Relaxed point defects in Mg3BN3 (P63/mmc)

Each is one defect in a periodic cell, named by the atoms that it adds and removes. Nearby atoms may have rearranged, and its site needn't be the most stable one. Unless it was free, the lattice is the bulk crystal's, which may come from another functional.

One B vacancy (B17Mg54N54, net moment 1 μB), relaxed in r2SCAN:
125
Lattice="-10.6048 0 0 5.3024 -9.184 0 0 0 16.0051" pbc="T T T"
B -3.532 -6.117 0
B 0 -6.123 0.006
B 3.532 -6.117 0
B -1.771 -3.067 0
B 1.771 -3.067 0
B -7.063 0 0
B -3.542 0 0
N 0 0 0.721
N -1.765 -9.181 1.339
N 1.765 -9.181 1.339
N -3.531 -6.122 1.339
N 0 -6.123 1.342
N 3.531 -6.122 1.339
N -5.302 -3.061 1.331
N -1.766 -3.065 1.339
N 1.766 -3.065 1.339
Mg -5.302 -7.243 1.836
Mg -8.924 -0.97 1.836
Mg -1.681 -0.97 1.836
Mg -1.759 -7.138 1.947
Mg 1.759 -7.138 1.947
Mg -7.058 -4.075 1.949
Mg -3.547 -4.075 1.949
Mg 0 -4.091 1.947
Mg -5.302 -1.034 1.949
N -5.302 -7.173 3.932
Mg -7.062 -6.13 3.919
Mg -3.543 -6.13 3.919
Mg -8.84 -3.05 3.919
Mg -1.765 -3.05 3.919
N -8.863 -1.006 3.932
N -1.742 -1.006 3.932
Mg -7.08 -0.003 3.919
Mg -3.524 -0.003 3.919
N -1.77 -7.145 3.981
N 1.77 -7.145 3.981
Mg 0 -6.123 3.993
N -7.071 -4.082 3.983
N -3.534 -4.082 3.983
N 0 -4.079 3.981
Mg -5.302 -3.061 4.012
N -5.302 -1.019 3.983
Mg 0 0 4.127
Mg -5.302 -7.113 6.016
Mg -1.775 -7.148 6.021
Mg 1.775 -7.148 6.021
Mg -7.083 -4.09 6.024
Mg -3.521 -4.09 6.024
Mg 0 -4.073 6.021
Mg -8.812 -1.035 6.016
Mg -5.302 -1.005 6.024
Mg -1.793 -1.035 6.016
N -7.064 -6.125 6.663
N -3.54 -6.125 6.663
N 0 -6.123 6.666
N -8.837 -3.055 6.663
N -5.302 -3.061 6.654
N -1.768 -3.055 6.663
N -7.075 -0.003 6.663
N -3.53 -0.003 6.663
N 0 0 6.656
B -3.538 -6.128 8.003
B 0 -6.123 8.009
B 3.538 -6.128 8.003
B -5.302 -3.061 7.997
B -1.764 -3.056 8.003
B 1.764 -3.056 8.003
B -7.076 0 8.003
B -3.528 0 8.003
B 0 0 8.003
N -1.772 -9.181 9.342
N 1.772 -9.181 9.342
N -3.534 -6.129 9.342
N 3.534 -6.129 9.342
N -5.302 -3.061 9.339
N -1.762 -3.059 9.342
N 1.762 -3.059 9.342
N 0 0 9.349
N 0 -6.123 9.351
Mg 0 -8.179 9.981
Mg -3.509 -8.149 9.989
Mg 3.509 -8.149 9.989
Mg -5.302 -5.111 9.984
Mg -1.781 -5.094 9.981
Mg 1.781 -5.094 9.981
Mg 0 -2.071 9.989
Mg -7.078 -2.036 9.984
Mg -3.527 -2.036 9.984
Mg 0 0 11.879
N 0 -8.165 12.022
Mg 0 -6.123 11.993
N -5.302 -5.105 12.025
N -1.768 -5.102 12.022
N 1.768 -5.102 12.022
Mg -5.302 -3.061 12.012
N -7.072 -2.039 12.025
N -3.532 -2.039 12.025
Mg -1.778 -9.181 12.086
Mg 1.778 -9.181 12.086
N -3.561 -8.178 12.073
N 3.561 -8.178 12.073
Mg -3.537 -6.134 12.086
Mg 3.537 -6.134 12.086
Mg -1.759 -3.054 12.086
Mg 1.759 -3.054 12.086
N 0 -2.011 12.073
Mg 0 -8.15 14.056
Mg -5.302 -5.093 14.059
Mg -1.755 -5.109 14.056
Mg 1.755 -5.109 14.056
Mg -7.062 -2.046 14.059
Mg -3.543 -2.046 14.059
Mg -3.622 -8.214 14.169
Mg 3.622 -8.214 14.169
Mg 0 -1.941 14.169
N -7.069 -6.119 14.666
N -3.536 -6.119 14.666
N 0 -6.123 14.675
N -8.833 -3.062 14.666
N -5.302 -3.061 14.663
N -1.771 -3.062 14.666
N -7.067 -0.003 14.666
N -3.537 -0.003 14.666
N 0 0 15.284
B -5.302 -3.061 15.999
